Relaxed surfaces of InAgHg2Te4 (I-42m)

Miller indices refer to the conventional cell with roughly a = 6.5 Å, c = 25.8 Å. A slab's termination, or an adsorbate's site, needn't be the most stable one. Unless it was free, the lattice is the bulk crystal's, which may come from another functional.

A (001) slab (2 Ag, 4 Hg, 2 In and 8 Te atoms), relaxed in r2SCAN+rVV10:
16
Lattice="6.5002 0 0 0 6.5002 0 0 0 27.3031" pbc="T T F"
Hg 0 3.25 8.641
Te 4.711 1.319 8.754
Te 1.789 5.181 8.754
Ag 3.25 3.25 10.211
In 0 0 10.532
Te 1.686 1.706 11.995
Te 4.815 4.794 11.995
Hg 3.25 0 13.652
Hg 0 3.25 13.652
Te 4.815 1.706 15.308
Te 1.686 4.794 15.308
In 0 0 16.772
Ag 3.25 3.25 17.092
Te 1.789 1.319 18.549
Te 4.711 5.181 18.549
Hg 0 3.25 18.662

A (001) slab (2 Ag, 4 Hg, 2 In and 8 Te atoms), relaxed in r2SCAN+rVV10 with the first 6 atoms held:
16
Lattice="6.5002 0 0 0 6.5002 0 0 0 27.2189" pbc="T T F"
Te 4.874 1.626 12.024
Te 1.626 4.874 12.024
In 0 0 13.638
Ag 3.25 3.25 13.554
Te 1.664 1.664 15.176
Te 4.836 4.836 15.176
Te 1.863 1.863 8.658
Te 4.637 4.637 8.658
Ag 0 0 8.794
Hg 3.25 0 10.165
Hg 0 3.25 10.165
Hg 3.25 0 16.906
Hg 0 3.25 16.906
In 0 0 17.333
Te 4.747 1.753 18.606
Te 1.753 4.747 18.606

A (110) slab (6 Ag, 12 Hg, 6 In and 24 Te atoms), relaxed in r2SCAN+rVV10 with the first 16 atoms held:
48
Lattice="9.1926 0 0 -4.5963 12.9031 0 0 0 25.9458" pbc="T T F"
Te 2.353 1.653 11.796
Te 6.839 1.653 11.796
In 0 3.19 11.796
Ag 4.596 3.275 11.796
Te -2.296 8.098 11.796
Te 2.296 8.098 11.796
Ag 0 9.629 11.796
In 4.596 9.713 11.796
Te 0 11.251 14.039
Hg 2.298 0 14.094
Hg 6.894 0 14.094
Te 0 4.805 14.096
Te 4.596 4.805 14.093
Hg -2.298 6.452 14.094
Hg 2.298 6.452 14.094
Te 4.596 11.251 14.15
Te 2.297 1.518 6.966
Te 6.895 1.518 6.966
Te -2.24 7.992 6.978
Te 2.24 7.992 6.978
Ag 0 2.735 7.819
In 4.596 2.741 7.837
Ag 4.596 9.1 7.782
In 0 9.295 7.894
Hg 2.203 0.127 9.396
Hg 6.989 0.127 9.396
Hg -2.279 6.571 9.385
Hg 2.279 6.571 9.385
Te 0 4.848 9.539
Te 4.596 11.258 9.458
Te 4.596 4.897 9.554
Te 0 11.401 9.655
Te 2.18 1.741 16.33
Te 7.013 1.741 16.33
Te -2.39 8.174 16.346
Te 2.39 8.174 16.346
In 4.596 3.186 16.41
In 0 9.662 16.381
Ag 0 3.55 16.605
Ag 4.596 9.943 16.637
Hg -2.122 5.995 18.035
Hg 2.122 5.995 18.035
Hg -2.382 12.463 18.047
Hg 2.382 12.463 18.047
Te 4.596 4.755 18.71
Te 0 11.146 18.753
Te 0 4.696 19.112
Te 4.596 11.231 19.058

A (104) slab (10 Ag, 20 Hg, 10 In and 40 Te atoms), relaxed in r2SCAN+rVV10:
80
Lattice="6.5002 0 0 0 36.6333 0 0 0 23.6692" pbc="T T F"
Te 4.773 9.166 6.735
Te 4.997 13.719 6.833
Te 4.828 36.367 6.847
Te 4.777 4.456 6.919
Te 4.894 22.777 7.089
Te 4.86 18.22 7.23
Te 4.603 31.736 7.215
Te 4.929 27.258 7.322
Hg 6.03 2.07 7.639
Ag 5.925 6.841 7.562
Hg 6.194 11.268 7.691
Ag 5.919 34.068 7.787
In 6.175 15.887 7.943
Hg 6.167 20.54 8.074
In 6.144 24.962 8.201
Hg 6.18 29.753 8.196
Te 1.694 6.76 9.138
In 3.249 4.393 9.218
Hg 3.548 8.898 9.192
Ag 3.655 13.539 9.233
Hg 3.496 36.338 9.243
Te 1.717 2.055 9.388
Te 1.871 11.369 9.401
Te 1.597 34.183 9.451
Te 1.876 15.76 9.597
Hg 3.264 18.232 9.63
Ag 3.64 22.857 9.553
Hg 3.349 27.351 9.646
In 3.279 31.96 9.666
Te 1.837 20.638 9.762
Te 1.772 24.941 9.918
Te 1.706 29.594 9.996
Hg 0.069 6.67 11.381
Ag 6.427 2.189 11.484
Te 4.857 4.463 11.586
In 0.18 11.296 11.612
Te 4.978 9.059 11.674
Te 4.971 13.569 11.711
Te 4.926 36.501 11.722
Hg 0.106 15.872 11.835
Hg 0.104 34.189 11.835
Te 4.926 31.878 11.948
Te 4.971 18.176 11.959
Te 4.978 22.686 11.995
In 0.18 20.449 12.057
Te 4.857 27.282 12.083
Ag 6.427 29.556 12.185
Hg 0.069 25.075 12.289
Te 1.706 2.15 13.673
Te 1.772 6.804 13.751
Te 1.837 11.106 13.907
Hg 3.349 4.394 14.024
Hg 3.264 13.513 14.04
In 3.279 36.418 14.004
Ag 3.64 8.887 14.116
Te 1.876 15.985 14.073
Te 1.597 34.195 14.218
Te 1.871 20.376 14.269
Te 1.717 29.689 14.281
Ag 3.655 18.206 14.436
Hg 3.496 32.04 14.426
Hg 3.548 22.847 14.477
Te 1.694 24.985 14.531
In 3.249 27.352 14.451
Hg 6.18 1.992 15.473
In 6.144 6.783 15.468
Hg 6.167 11.205 15.595
In 6.175 15.858 15.726
Ag 5.919 34.31 15.882
Hg 6.194 20.477 15.978
Hg 6.03 29.675 16.03
Ag 5.925 24.904 16.107
Te 4.929 4.487 16.347
Te 4.86 13.525 16.439
Te 4.603 0.009 16.454
Te 4.894 8.968 16.581
Te 4.777 27.289 16.75
Te 4.997 18.026 16.836
Te 4.828 32.011 16.823
Te 4.773 22.579 16.934
